Relaxed structures from a DFT study of F on O's site next to a vacancy of O in HfO2 (P21/c)

They can include metastable forms and reference structures, such as a clean host or a free molecule. Learned potentials proposed many of the starting structures, and made any amorphous part.

A periodic cell (FHf48O94, charge +2, net moment 1 μB), relaxed in DD-r2SCAN (22% exact exchange):
143
Lattice="-4.2408 10.328 -5.2028 4.2408 10.328 5.2028 11.0645 -5.164 -5.2028" pbc="T T T"
Hf 7.632 7.684 -8.905
O 6.321 6.424 -7.86
O 6.616 3.899 -7.697
O 6.659 9.068 -7.699
O 8.442 1.751 -6.985
O 3.373 6.87 -6.999
Hf 5.046 2.776 -6.732
Hf -0.034 7.964 -6.723
Hf 5.055 7.964 -6.698
Hf 7.269 0.217 -6.291
Hf 2.182 5.367 -6.289
Hf 2.192 10.552 -6.297
Hf 7.282 10.55 -6.271
Hf 7.227 5.307 -6.242
O 9.018 4.38 -6.066
O 8.999 -0.842 -6.021
O 3.907 4.292 -5.998
O 8.973 9.391 -6.007
O -1.206 9.499 -5.958
O 3.907 9.474 -6.016
O 10.917 -3.818 -5.289
O 5.71 1.349 -5.305
O 10.817 1.347 -5.312
O 0.625 6.495 -5.314
O 5.702 6.49 -5.301
O 10.82 6.517 -5.32
O 0.602 11.64 -5.298
O 5.718 11.667 -5.311
O 10.821 11.666 -5.311
O 6.225 3.859 -5.097
O 1.123 8.987 -5.089
O 6.198 9.005 -5.096
O 8.067 6.116 -4.497
O 8.002 0.87 -4.394
O 2.915 6.004 -4.389
O 2.909 11.183 -4.395
O 8.031 11.196 -4.414
F -2.171 11.186 -4.273
Hf 9.701 -0.169 -4.129
Hf 4.622 4.95 -4.103
Hf 9.749 4.977 -4.131
Hf -0.347 10.059 -4.099
Hf 4.637 10.122 -4.112
Hf 9.738 10.113 -4.116
Hf 9.753 15.273 -4.119
Hf 6.845 2.382 -3.67
Hf 11.948 2.376 -3.684
Hf 1.775 7.512 -3.679
Hf 6.853 7.549 -3.681
Hf 11.961 7.541 -3.676
Hf 1.765 12.701 -3.687
Hf 6.846 12.7 -3.689
Hf 11.962 12.702 -3.68
O 8.61 -1.734 -3.406
O 3.462 3.434 -3.386
O 8.564 3.48 -3.425
O -1.626 8.641 -3.41
O 3.484 8.595 -3.414
O 8.562 8.633 -3.384
O -1.643 13.685 -3.382
O 3.469 13.776 -3.408
O 8.572 13.777 -3.418
O 5.285 1.256 -2.699
O 10.385 1.251 -2.706
O 0.184 6.429 -2.708
O 5.293 6.416 -2.706
O 10.399 6.416 -2.713
O 0.164 11.568 -2.706
O 5.28 11.583 -2.71
O 10.392 11.573 -2.713
O 5.296 16.755 -2.708
O 5.783 -1.25 -2.487
O 0.67 3.917 -2.485
O 5.766 3.91 -2.491
O 10.885 3.913 -2.495
O 0.699 9.069 -2.501
O 5.777 9.078 -2.49
O 10.877 9.072 -2.494
O 0.656 14.244 -2.488
O 5.774 14.24 -2.493
O 7.598 1.728 -1.803
O 12.694 1.714 -1.794
O 2.498 6.879 -1.789
O 7.609 6.855 -1.822
O 12.705 6.885 -1.794
O 7.588 12.034 -1.809
O 2.47 12.066 -1.79
O 2.488 17.232 -1.789
O 2.461 1.715 -1.733
Hf -0.901 2.803 -1.531
Hf 4.197 2.784 -1.507
Hf 9.317 2.809 -1.522
Hf -0.899 7.966 -1.524
Hf 4.219 7.953 -1.519
Hf 9.309 7.959 -1.515
Hf 4.208 13.122 -1.516
Hf -0.817 13.152 -1.501
Hf 1.29 0.16 -1.151
Hf 1.32 5.391 -1.086
Hf 6.426 5.37 -1.082
Hf 11.536 5.375 -1.079
Hf 1.33 10.541 -1.077
Hf 6.42 10.536 -1.074
Hf 1.338 15.724 -1.074
O 3.02 4.287 -0.782
O 8.143 4.298 -0.799
O 13.276 4.315 -0.799
O 3.042 9.469 -0.818
O 8.135 9.454 -0.786
O 3.045 14.642 -0.807
O 4.847 6.473 -0.103
O 9.984 6.496 -0.103
O 4.852 11.654 -0.108
O 5.334 3.824 0.114
O 10.456 3.843 0.107
O 0.213 3.87 0.104
O 0.224 9.011 0.102
O 5.339 8.985 0.107
O 10.451 9.008 0.113
O 0.251 14.178 0.106
O 5.346 14.157 0.113
O 0.273 19.349 0.113
O 2.039 5.997 0.828
O 7.171 6.038 0.799
O 12.308 6.047 0.808
O 2.046 11.181 0.808
O 7.153 11.193 0.82
O 2.064 16.363 0.813
Hf 3.771 4.954 1.078
Hf 8.886 4.957 1.083
Hf 3.767 10.113 1.065
Hf 8.877 10.12 1.087
Hf 3.786 15.287 1.081
Hf 5.998 7.527 1.511
Hf 11.103 7.54 1.518
Hf 5.985 12.7 1.527
O 2.612 8.594 1.787
O 7.701 8.628 1.82
O 2.618 13.77 1.793
O 4.432 6.415 2.49
O 4.419 11.569 2.49
O 4.909 9.075 2.699
Hf 3.338 7.941 3.678

A periodic cell (FHf48O94, charge +1), relaxed in DD-r2SCAN (22% exact exchange):
143
Lattice="-4.2408 10.328 -5.2028 4.2408 10.328 5.2028 11.0645 -5.164 -5.2028" pbc="T T T"
Hf 7.695 7.585 -8.957
O 6.26 6.411 -7.884
O 6.615 3.888 -7.687
O 6.667 9.055 -7.699
O 8.438 1.742 -6.981
O 3.371 6.873 -7.005
F 8.505 6.88 -6.955
Hf 5.042 2.769 -6.727
Hf -0.02 7.969 -6.722
Hf 5.072 7.959 -6.72
Hf 7.279 0.211 -6.286
Hf 2.186 5.374 -6.29
Hf 2.183 10.536 -6.281
Hf 7.296 10.532 -6.286
Hf 7.211 5.283 -6.238
O 9.011 -0.844 -6.022
O 3.91 4.299 -6.002
O 9.007 4.36 -6.05
O 9.002 9.415 -5.999
O -1.197 9.48 -6
O 3.909 9.466 -6.017
O 10.819 -3.82 -5.312
O 5.717 1.339 -5.302
O 10.821 1.344 -5.315
O 0.623 6.498 -5.318
O 5.709 6.485 -5.307
O 10.826 11.648 -5.311
O 0.615 11.658 -5.291
O 5.726 11.653 -5.317
O 6.216 3.846 -5.09
O 1.104 9.005 -5.096
O 6.207 8.991 -5.097
O 8.045 6.069 -4.452
O 8.012 0.85 -4.385
O 2.911 6.024 -4.391
O 2.924 11.187 -4.397
O 8.028 11.188 -4.406
O -2.201 11.192 -4.348
Hf 9.732 -0.197 -4.126
Hf 4.613 4.956 -4.101
Hf 9.734 4.957 -4.122
Hf -0.469 10.121 -4.113
Hf 4.644 10.114 -4.121
Hf 9.733 10.111 -4.116
Hf 9.745 15.275 -4.116
Hf 6.848 2.361 -3.666
Hf 11.951 2.377 -3.684
Hf 1.75 7.547 -3.686
Hf 6.85 7.536 -3.676
Hf 11.969 7.534 -3.694
Hf 1.771 12.695 -3.687
Hf 6.847 12.696 -3.693
Hf 11.953 12.692 -3.679
O 8.603 -1.737 -3.416
O 3.468 3.438 -3.396
O 8.572 3.446 -3.424
O -1.634 8.6 -3.416
O 3.474 8.608 -3.41
O 8.559 8.623 -3.392
O -1.624 13.746 -3.376
O 3.479 13.77 -3.417
O 8.57 13.767 -3.412
O 10.397 6.42 -2.768
O 5.283 1.247 -2.696
O 10.391 1.243 -2.712
O 0.182 6.429 -2.712
O 5.288 6.414 -2.706
O 0.165 11.593 -2.665
O 5.285 11.578 -2.714
O 10.383 11.572 -2.708
O 5.299 16.75 -2.718
O 5.789 -1.254 -2.494
O 0.677 3.923 -2.495
O 5.77 3.908 -2.488
O 10.875 3.908 -2.491
O 0.665 9.085 -2.502
O 5.774 9.073 -2.49
O 10.876 9.078 -2.497
O 5.779 14.24 -2.496
O 0.699 14.257 -2.481
O 2.478 1.725 -1.775
O 7.592 1.722 -1.794
O 12.698 1.708 -1.8
O 2.487 6.89 -1.796
O 7.604 6.865 -1.81
O 12.693 6.884 -1.791
O 7.582 12.037 -1.803
O 2.487 12.059 -1.795
O 2.495 17.233 -1.788
Hf -0.901 2.797 -1.539
Hf 4.204 2.789 -1.507
Hf 9.314 2.793 -1.517
Hf -0.896 7.967 -1.529
Hf 4.204 7.962 -1.515
Hf 9.312 7.961 -1.525
Hf 4.216 13.122 -1.52
Hf -0.757 13.178 -1.494
Hf 1.319 0.206 -1.076
Hf 1.323 5.391 -1.092
Hf 6.422 5.373 -1.078
Hf 11.537 5.371 -1.089
Hf 6.417 10.532 -1.076
Hf 1.314 10.556 -1.082
Hf 1.356 15.736 -1.078
O 3.034 4.301 -0.797
O 8.144 4.3 -0.809
O 13.253 4.3 -0.799
O 3.041 9.465 -0.796
O 8.141 9.459 -0.799
O 3.057 14.644 -0.814
O 4.854 6.492 -0.106
O 9.977 6.491 -0.128
O 4.852 11.656 -0.108
O 0.242 3.84 0.095
O 5.339 3.834 0.119
O 10.448 3.832 0.105
O 0.22 9.027 0.104
O 5.345 8.999 0.114
O 10.45 9 0.107
O 0.251 14.137 0.101
O 5.354 14.16 0.107
O 0.241 19.325 0.12
O 2.05 6.021 0.809
O 7.166 6.032 0.806
O 12.276 6.023 0.809
O 2.028 11.174 0.811
O 7.161 11.192 0.808
O 2.06 16.346 0.818
Hf 3.768 4.958 1.08
Hf 8.885 4.956 1.076
Hf 3.768 10.114 1.082
Hf 8.879 10.115 1.084
Hf 3.795 15.284 1.08
Hf 5.995 7.541 1.517
Hf 11.104 7.534 1.512
Hf 5.988 12.695 1.523
O 2.606 8.605 1.8
O 7.715 8.614 1.803
O 2.631 13.763 1.777
O 4.434 6.418 2.492
O 4.424 11.58 2.493
O 4.91 9.078 2.717
Hf 3.35 7.951 3.684

A periodic cell (FHf48O94, net moment 1 μB), relaxed in DD-r2SCAN (22% exact exchange):
143
Lattice="-4.2408 10.328 -5.2028 4.2408 10.328 5.2028 11.0645 -5.164 -5.2028" pbc="T T T"
Hf 7.703 7.55 -8.867
O 6.143 6.404 -7.911
O 6.642 3.906 -7.697
O 6.594 9.067 -7.692
O 8.452 1.72 -6.998
O 3.345 6.868 -7.008
O 8.436 6.897 -6.982
Hf 5.063 2.781 -6.724
Hf 5.055 7.95 -6.72
Hf -0.029 7.962 -6.719
Hf 7.285 0.205 -6.282
Hf 2.18 5.37 -6.286
Hf 7.277 5.37 -6.283
Hf 2.191 10.544 -6.285
Hf 7.137 10.557 -6.173
O 9.009 -0.865 -6.004
O 3.903 4.296 -6.01
O 9.011 4.314 -6.014
O 3.883 9.443 -6
O -1.191 9.486 -6.012
O 8.994 9.499 -6.002
O 10.82 -3.828 -5.312
O 5.729 1.325 -5.309
O 10.818 1.345 -5.312
O 0.614 6.491 -5.312
O 5.714 6.483 -5.311
O 10.816 6.505 -5.309
O 0.618 11.663 -5.311
O 10.818 11.686 -5.317
O 6.213 3.828 -5.091
O 1.101 8.997 -5.088
O 6.196 8.971 -5.081
O 8.033 0.855 -4.394
O 2.913 6.011 -4.392
O 8.01 6.009 -4.382
O -2.18 11.205 -4.387
O 2.918 11.195 -4.391
O 7.999 11.173 -4.376
Hf 9.745 -0.222 -4.103
Hf 4.643 4.948 -4.124
Hf 9.727 4.955 -4.113
Hf -0.458 10.125 -4.118
Hf 4.63 10.125 -4.111
Hf 9.723 10.109 -4.13
Hf 9.742 15.276 -4.115
Hf 6.887 2.371 -3.669
Hf 11.93 2.413 -3.747
Hf 1.754 7.531 -3.684
Hf 6.844 7.526 -3.674
Hf 11.949 7.536 -3.683
Hf 1.743 12.705 -3.681
Hf 6.851 12.708 -3.734
Hf 11.954 12.693 -3.675
O 8.557 -1.724 -3.412
O 3.476 3.444 -3.405
O 8.624 3.415 -3.409
O -1.631 8.608 -3.415
O 3.478 8.571 -3.41
O 8.571 8.597 -3.405
O -1.639 13.782 -3.403
O 3.452 13.786 -3.397
O 8.59 13.764 -3.415
O 5.289 11.601 -2.76
O 5.3 1.259 -2.706
O 10.458 1.254 -2.696
O 0.181 6.415 -2.709
O 5.288 6.408 -2.706
O 10.391 6.401 -2.704
O 0.183 11.59 -2.709
O 10.393 11.571 -2.713
O 5.278 16.753 -2.71
O 5.774 -1.249 -2.492
O 0.672 3.915 -2.489
O 5.787 3.908 -2.491
O 10.931 3.889 -2.486
O 0.67 9.084 -2.493
O 5.771 9.079 -2.482
O 10.876 9.064 -2.489
O 0.662 14.256 -2.491
O 5.765 14.25 -2.491
O 2.495 1.743 -1.793
O 7.626 1.698 -1.792
F 12.809 1.666 -1.816
O 2.476 6.889 -1.78
O 7.59 6.885 -1.786
O 12.701 6.867 -1.799
O 7.595 12.039 -1.797
O 2.491 12.051 -1.796
O 2.479 17.228 -1.787
Hf -0.894 2.795 -1.521
Hf 4.221 2.804 -1.518
Hf 9.383 2.751 -1.473
Hf -0.9 7.962 -1.534
Hf 4.205 7.952 -1.517
Hf 9.309 7.956 -1.514
Hf 4.214 13.127 -1.53
Hf -0.923 13.155 -1.507
Hf 1.348 0.251 -1.072
Hf 1.319 5.374 -1.078
Hf 6.44 5.362 -1.081
Hf 11.53 5.37 -1.08
Hf 6.435 10.545 -1.094
Hf 1.315 10.56 -1.092
Hf 1.325 15.703 -1.08
O 13.239 4.248 -0.8
O 3.04 4.313 -0.8
O 8.152 4.292 -0.805
O 3.029 9.463 -0.804
O 8.143 9.464 -0.801
O 3.042 14.635 -0.808
O 4.859 6.49 -0.108
O 9.966 6.496 -0.109
O 4.859 11.652 -0.128
O 0.244 3.843 0.115
O 5.339 3.838 0.112
O 10.413 3.85 0.125
O 0.243 9.003 0.101
O 5.335 8.997 0.116
O 10.445 8.999 0.11
O 0.245 14.173 0.113
O 5.339 14.157 0.111
O 0.268 19.345 0.104
O 2.048 6.043 0.831
O 7.158 6.029 0.807
O 12.267 6.017 0.799
O 2.055 11.19 0.802
O 7.16 11.19 0.809
O 2.053 16.348 0.811
Hf 3.774 4.965 1.085
Hf 8.869 4.95 1.087
Hf 3.772 10.123 1.069
Hf 8.887 10.124 1.086
Hf 3.777 15.28 1.083
Hf 6.007 7.535 1.505
Hf 11.087 7.529 1.517
Hf 5.998 12.702 1.512
O 2.612 8.598 1.826
O 7.716 8.61 1.794
O 2.608 13.768 1.795
O 4.426 6.44 2.493
O 4.434 11.586 2.483
O 4.936 9.1 2.717
Hf 3.468 8.022 3.695

A periodic cell (FHf48O94, charge -1), relaxed in DD-r2SCAN (22% exact exchange):
143
Lattice="-4.2408 10.328 -5.2028 4.2408 10.328 5.2028 11.0645 -5.164 -5.2028" pbc="T T T"
Hf 7.687 7.575 -8.942
O 6.214 6.42 -7.918
O 6.589 3.905 -7.695
O 6.712 9.056 -7.693
F 8.614 6.797 -7.052
O 8.435 1.731 -6.979
O 3.386 6.846 -6.996
Hf 5.06 2.8 -6.712
Hf -0.018 7.966 -6.721
Hf 5.197 7.866 -6.623
Hf 7.276 0.202 -6.281
Hf 2.193 5.383 -6.283
Hf 2.214 10.517 -6.281
Hf 7.279 10.532 -6.282
Hf 7.116 5.452 -6.126
O 9.014 -0.852 -6.014
O 3.853 4.253 -5.989
O 9.004 4.334 -5.994
O 3.907 9.444 -5.993
O 9.007 9.424 -6.012
O -1.202 9.474 -6.005
O 10.823 -3.819 -5.316
O 5.711 1.311 -5.314
O 10.816 1.342 -5.305
O 0.609 6.5 -5.309
O 10.82 6.524 -5.316
O 0.616 11.652 -5.314
O 5.724 11.681 -5.308
O 10.821 11.67 -5.313
O 6.191 3.792 -5.078
O 1.094 9 -5.088
O 6.165 9.088 -5.065
O 8.005 0.837 -4.379
O 2.903 6.024 -4.379
O -2.188 11.208 -4.383
O 2.912 11.202 -4.396
O 8.034 11.192 -4.407
O 7.991 5.958 -4.324
Hf 9.724 -0.222 -4.101
Hf 9.719 4.936 -4.13
Hf 4.636 4.976 -4.113
Hf -0.468 10.131 -4.119
Hf 4.621 10.115 -4.109
Hf 9.741 10.115 -4.115
Hf 9.753 15.271 -4.093
Hf 6.848 7.549 -3.803
Hf 6.84 2.363 -3.679
Hf 11.947 2.369 -3.681
Hf 1.737 7.539 -3.676
Hf 11.952 7.53 -3.674
Hf 1.764 12.703 -3.7
Hf 6.847 12.697 -3.685
Hf 11.938 12.723 -3.655
O 8.635 -1.754 -3.407
O 3.483 3.386 -3.413
O 8.58 3.41 -3.406
O -1.639 8.619 -3.402
O 3.433 8.628 -3.386
O 8.599 8.594 -3.433
O -1.621 13.761 -3.383
O 3.472 13.781 -3.407
O 8.549 13.779 -3.404
O 5.287 6.449 -2.764
O 5.289 1.241 -2.71
O 10.39 1.233 -2.699
O 0.181 6.423 -2.706
O 10.401 6.405 -2.712
O 0.194 11.604 -2.712
O 5.277 11.602 -2.709
O 10.385 11.566 -2.707
O 5.294 16.754 -2.707
O 5.785 -1.258 -2.49
O 0.67 3.919 -2.491
O 5.775 3.919 -2.48
O 10.878 3.897 -2.485
O 0.658 9.093 -2.488
O 5.752 9.098 -2.492
O 10.885 9.069 -2.494
O 5.769 14.247 -2.491
O 0.695 14.266 -2.484
O 2.476 1.723 -1.78
O 7.589 1.719 -1.783
O 12.701 1.707 -1.799
O 2.488 6.889 -1.79
O 7.603 6.87 -1.798
O 12.697 6.883 -1.796
O 7.591 12.024 -1.81
O 2.48 12.066 -1.786
O 2.494 17.235 -1.794
Hf -0.897 2.798 -1.532
Hf 4.208 2.786 -1.523
Hf 9.307 2.793 -1.511
Hf 9.295 7.937 -1.529
Hf -0.93 7.999 -1.499
Hf 4.22 7.963 -1.536
Hf 4.211 13.128 -1.516
Hf -0.777 13.187 -1.51
Hf 1.319 0.211 -1.079
Hf 1.311 5.397 -1.089
Hf 6.441 5.393 -1.107
Hf 11.526 5.371 -1.076
Hf 1.325 10.539 -1.079
Hf 6.422 10.535 -1.091
Hf 1.345 15.746 -1.069
O 3.03 4.3 -0.809
O 8.144 4.299 -0.8
O 13.252 4.299 -0.801
O 3.044 9.474 -0.807
O 8.144 9.457 -0.812
O 3.045 14.652 -0.808
O 4.86 6.487 -0.131
O 9.971 6.489 -0.107
O 4.856 11.652 -0.113
O 0.245 3.837 0.101
O 5.335 3.833 0.115
O 10.449 3.846 0.114
O 0.26 9.005 0.115
O 5.339 8.99 0.11
O 10.455 8.99 0.114
O 0.269 14.183 0.105
O 5.33 14.156 0.118
O 0.248 19.338 0.114
O 2.057 6.024 0.803
O 7.159 6.027 0.808
O 12.278 6.02 0.804
O 2.056 11.187 0.811
O 7.151 11.166 0.809
O 2.057 16.371 0.818
Hf 3.775 4.957 1.065
Hf 8.889 4.966 1.086
Hf 3.779 10.116 1.081
Hf 8.888 10.109 1.076
Hf 3.78 15.289 1.086
Hf 5.998 7.537 1.51
Hf 11.149 7.536 1.547
Hf 6.002 12.695 1.517
O 2.61 8.604 1.793
O 7.715 8.607 1.797
O 2.609 13.773 1.789
O 4.434 6.421 2.481
O 4.422 11.578 2.492
O 4.913 9.078 2.712
Hf 3.344 7.961 3.682

A periodic cell (FHf48O94, charge +3), relaxed in r2SCAN:
143
Lattice="-4.2421 10.3633 -5.2226 4.2421 10.3633 5.2226 11.0983 -5.1817 -5.2226" pbc="T T T"
Hf 7.656 7.766 -9.023
O 6.554 6.481 -7.82
O 6.71 9.115 -7.751
O 6.612 3.9 -7.724
O 8.461 1.78 -6.994
O 3.427 6.875 -7.034
Hf 5.038 2.766 -6.762
Hf -0.007 8.011 -6.745
Hf 5.096 7.996 -6.723
Hf 7.284 0.222 -6.319
Hf 2.199 5.39 -6.321
Hf 2.213 10.588 -6.323
Hf 7.321 10.585 -6.304
Hf 7.186 5.236 -6.205
O 9.018 -0.835 -6.055
O 9.049 4.455 -6.137
O 3.92 4.294 -6.013
O 9.006 9.358 -6.018
O -1.2 9.542 -5.975
O 3.934 9.497 -6.047
O 10.937 -3.823 -5.315
O 5.72 1.349 -5.325
O 10.85 1.363 -5.34
O 0.637 6.524 -5.34
O 5.695 6.494 -5.305
O 10.866 6.569 -5.341
O 0.617 11.679 -5.313
O 5.747 11.701 -5.345
O 10.857 11.711 -5.331
O 6.222 3.848 -5.091
O 1.14 9.026 -5.107
O 6.236 9.025 -5.125
O 8.131 6.217 -4.613
O 8.018 0.873 -4.403
O 2.917 6.024 -4.4
O 2.937 11.218 -4.413
O 8.07 11.232 -4.445
Hf 9.779 5.008 -4.155
F -2.177 11.237 -4.245
Hf 9.718 -0.155 -4.15
Hf 4.61 4.965 -4.095
Hf -0.342 10.099 -4.112
Hf 4.666 10.145 -4.13
Hf 9.767 10.138 -4.125
Hf 9.785 15.307 -4.142
Hf 6.856 2.374 -3.665
Hf 11.976 2.385 -3.702
Hf 1.782 7.544 -3.698
Hf 6.872 7.57 -3.698
Hf 12.003 7.56 -3.682
Hf 1.796 12.733 -3.713
Hf 6.858 12.731 -3.719
Hf 11.992 12.744 -3.69
O 8.569 3.527 -3.454
O 8.664 -1.755 -3.427
O 3.459 3.448 -3.378
O 3.499 8.625 -3.43
O -1.627 8.672 -3.429
O 8.575 8.677 -3.382
O 3.488 13.824 -3.425
O 8.584 13.82 -3.441
O -1.658 13.679 -3.31
O 5.295 1.255 -2.7
O 10.408 1.264 -2.725
O 5.307 6.436 -2.708
O 10.424 6.434 -2.73
O 0.183 6.467 -2.721
O 0.156 11.629 -2.706
O 5.287 11.618 -2.729
O 10.414 11.603 -2.724
O 5.323 16.817 -2.721
O 5.821 -1.256 -2.496
O 0.68 3.944 -2.501
O 5.777 3.919 -2.485
O 10.919 3.927 -2.507
O 0.71 9.113 -2.511
O 5.802 9.104 -2.503
O 10.908 9.097 -2.503
O 0.705 14.329 -2.493
O 5.8 14.287 -2.506
O 7.65 6.845 -1.857
O 7.629 1.731 -1.81
O 12.739 1.704 -1.809
O 2.515 6.9 -1.796
O 12.74 6.905 -1.802
O 2.471 12.121 -1.791
O 7.602 12.054 -1.833
O 2.512 17.314 -1.795
O 2.463 1.72 -1.727
Hf -0.909 2.827 -1.554
Hf 4.204 2.792 -1.498
Hf 9.348 2.827 -1.531
Hf -0.901 8.007 -1.537
Hf 4.236 7.982 -1.525
Hf 9.334 7.989 -1.519
Hf 4.228 13.174 -1.521
Hf -0.677 13.262 -1.475
Hf 1.29 0.162 -1.154
Hf 1.322 5.428 -1.102
Hf 6.444 5.386 -1.085
Hf 11.563 5.395 -1.086
Hf 1.345 10.58 -1.081
Hf 6.428 10.568 -1.08
Hf 1.377 15.824 -1.069
O 8.158 4.303 -0.798
O 13.308 4.32 -0.791
O 3.05 9.501 -0.826
O 8.143 9.469 -0.782
O 3.067 14.706 -0.815
O 3.001 4.276 -0.749
O 4.845 6.481 -0.097
O 10.019 6.515 -0.106
O 4.857 11.69 -0.114
O 5.34 3.835 0.128
O 0.195 3.904 0.067
O 10.483 3.855 0.102
O 5.354 9.007 0.106
O 10.481 9.038 0.114
O 0.206 9.056 0.101
O 5.368 14.201 0.11
O 0.297 14.255 0.116
O 0.281 19.419 0.119
O 2.036 6.005 0.839
O 7.197 6.07 0.797
O 12.36 6.072 0.813
O 2.051 11.213 0.816
O 7.173 11.238 0.819
O 2.084 16.436 0.826
Hf 3.781 4.98 1.083
Hf 8.912 4.972 1.087
Hf 3.777 10.143 1.072
Hf 8.898 10.149 1.091
Hf 3.81 15.342 1.083
Hf 6.016 7.555 1.514
Hf 11.136 7.561 1.52
Hf 5.991 12.735 1.531
O 2.61 8.624 1.792
O 7.717 8.667 1.833
O 2.624 13.822 1.79
O 4.443 6.447 2.499
O 4.418 11.611 2.495
O 4.919 9.111 2.71
Hf 3.346 7.968 3.69

A periodic cell (FHf48O94, charge +2, net moment 1 μB), relaxed in r2SCAN:
143
Lattice="-4.2421 10.3633 -5.2226 4.2421 10.3633 5.2226 11.0983 -5.1817 -5.2226" pbc="T T T"
Hf 7.662 7.709 -8.938
O 6.347 6.443 -7.891
O 6.648 3.911 -7.725
O 6.69 9.099 -7.726
O 8.474 1.757 -7.009
O 3.393 6.893 -7.023
Hf 5.07 2.791 -6.756
Hf -0.022 7.998 -6.746
Hf 5.078 7.996 -6.722
Hf 7.293 0.223 -6.317
Hf 7.25 5.328 -6.267
Hf 2.194 5.39 -6.314
Hf 2.206 10.593 -6.323
Hf 7.308 10.591 -6.296
O 9.048 4.398 -6.094
O 9.027 -0.845 -6.046
O 3.923 4.306 -6.024
O 9.002 9.422 -6.032
O -1.201 9.532 -5.983
O 3.923 9.507 -6.041
O 10.947 -3.83 -5.312
O 5.728 1.355 -5.327
O 10.847 1.353 -5.334
O 0.631 6.518 -5.336
O 5.719 6.514 -5.323
O 10.849 6.541 -5.343
O 0.609 11.68 -5.32
O 5.737 11.708 -5.333
O 10.851 11.707 -5.333
O 6.25 3.872 -5.115
O 1.138 9.018 -5.106
O 6.225 9.035 -5.113
O 8.093 6.135 -4.511
O 8.029 0.873 -4.409
O 2.93 6.024 -4.403
O 2.926 11.222 -4.41
O 8.059 11.234 -4.428
F -2.17 11.222 -4.284
Hf 9.731 -0.174 -4.144
Hf 4.64 4.962 -4.117
Hf 9.779 4.989 -4.145
Hf -0.339 10.089 -4.113
Hf 9.769 10.142 -4.13
Hf 4.657 10.151 -4.126
Hf 9.783 15.321 -4.133
Hf 6.865 2.385 -3.685
Hf 11.98 2.379 -3.7
Hf 1.784 7.533 -3.695
Hf 6.873 7.57 -3.697
Hf 11.992 7.562 -3.692
Hf 1.774 12.739 -3.702
Hf 6.866 12.738 -3.705
Hf 11.993 12.741 -3.696
O 8.633 -1.74 -3.421
O 3.474 3.445 -3.401
O 8.588 3.492 -3.441
O 3.496 8.625 -3.429
O -1.625 8.668 -3.427
O 8.585 8.661 -3.399
O -1.642 13.733 -3.397
O 3.481 13.823 -3.423
O 8.595 13.823 -3.434
O 5.298 1.26 -2.711
O 10.41 1.253 -2.719
O 0.186 6.45 -2.72
O 5.306 6.437 -2.718
O 10.423 6.437 -2.725
O 0.165 11.607 -2.718
O 5.293 11.622 -2.723
O 10.417 11.611 -2.725
O 5.309 16.811 -2.72
O 5.803 -1.254 -2.494
O 0.679 3.931 -2.492
O 5.787 3.923 -2.498
O 10.917 3.926 -2.502
O 0.709 9.1 -2.508
O 5.798 9.11 -2.497
O 10.909 9.103 -2.5
O 0.666 14.294 -2.495
O 5.795 14.289 -2.501
O 7.621 1.734 -1.808
O 12.728 1.72 -1.798
O 2.508 6.903 -1.794
O 7.63 6.88 -1.825
O 12.739 6.908 -1.799
O 2.48 12.107 -1.795
O 7.61 12.075 -1.814
O 2.498 17.292 -1.794
O 2.471 1.721 -1.738
Hf -0.9 2.818 -1.535
Hf 4.21 2.798 -1.51
Hf 9.343 2.823 -1.526
Hf -0.897 7.999 -1.528
Hf 4.233 7.985 -1.523
Hf 9.334 7.991 -1.519
Hf -0.813 13.202 -1.506
Hf 4.222 13.172 -1.52
Hf 1.292 0.166 -1.155
Hf 1.323 5.415 -1.092
Hf 6.441 5.393 -1.089
Hf 11.562 5.399 -1.085
Hf 1.333 10.582 -1.082
Hf 6.434 10.577 -1.081
Hf 1.342 15.783 -1.079
O 3.027 4.303 -0.788
O 8.162 4.313 -0.805
O 13.306 4.329 -0.804
O 3.048 9.502 -0.824
O 8.154 9.488 -0.792
O 3.052 14.692 -0.813
O 4.855 6.495 -0.106
O 10.004 6.519 -0.106
O 4.859 11.694 -0.111
O 5.349 3.836 0.117
O 0.217 3.884 0.106
O 10.483 3.856 0.109
O 0.228 9.042 0.105
O 5.355 9.015 0.109
O 10.478 9.039 0.116
O 0.256 14.227 0.11
O 5.361 14.204 0.115
O 0.276 19.415 0.115
O 2.045 6.018 0.832
O 7.188 6.058 0.804
O 12.336 6.067 0.814
O 2.051 11.219 0.813
O 7.17 11.231 0.825
O 2.069 16.419 0.819
Hf 3.78 4.966 1.083
Hf 8.906 4.969 1.089
Hf 3.775 10.143 1.07
Hf 8.898 10.15 1.094
Hf 3.794 15.334 1.087
Hf 6.008 7.547 1.515
Hf 11.124 7.56 1.522
Hf 5.995 12.738 1.531
O 2.613 8.623 1.792
O 7.715 8.656 1.824
O 2.62 13.817 1.798
O 4.435 6.437 2.498
O 4.421 11.608 2.497
O 4.919 9.108 2.711
Hf 3.342 7.974 3.694
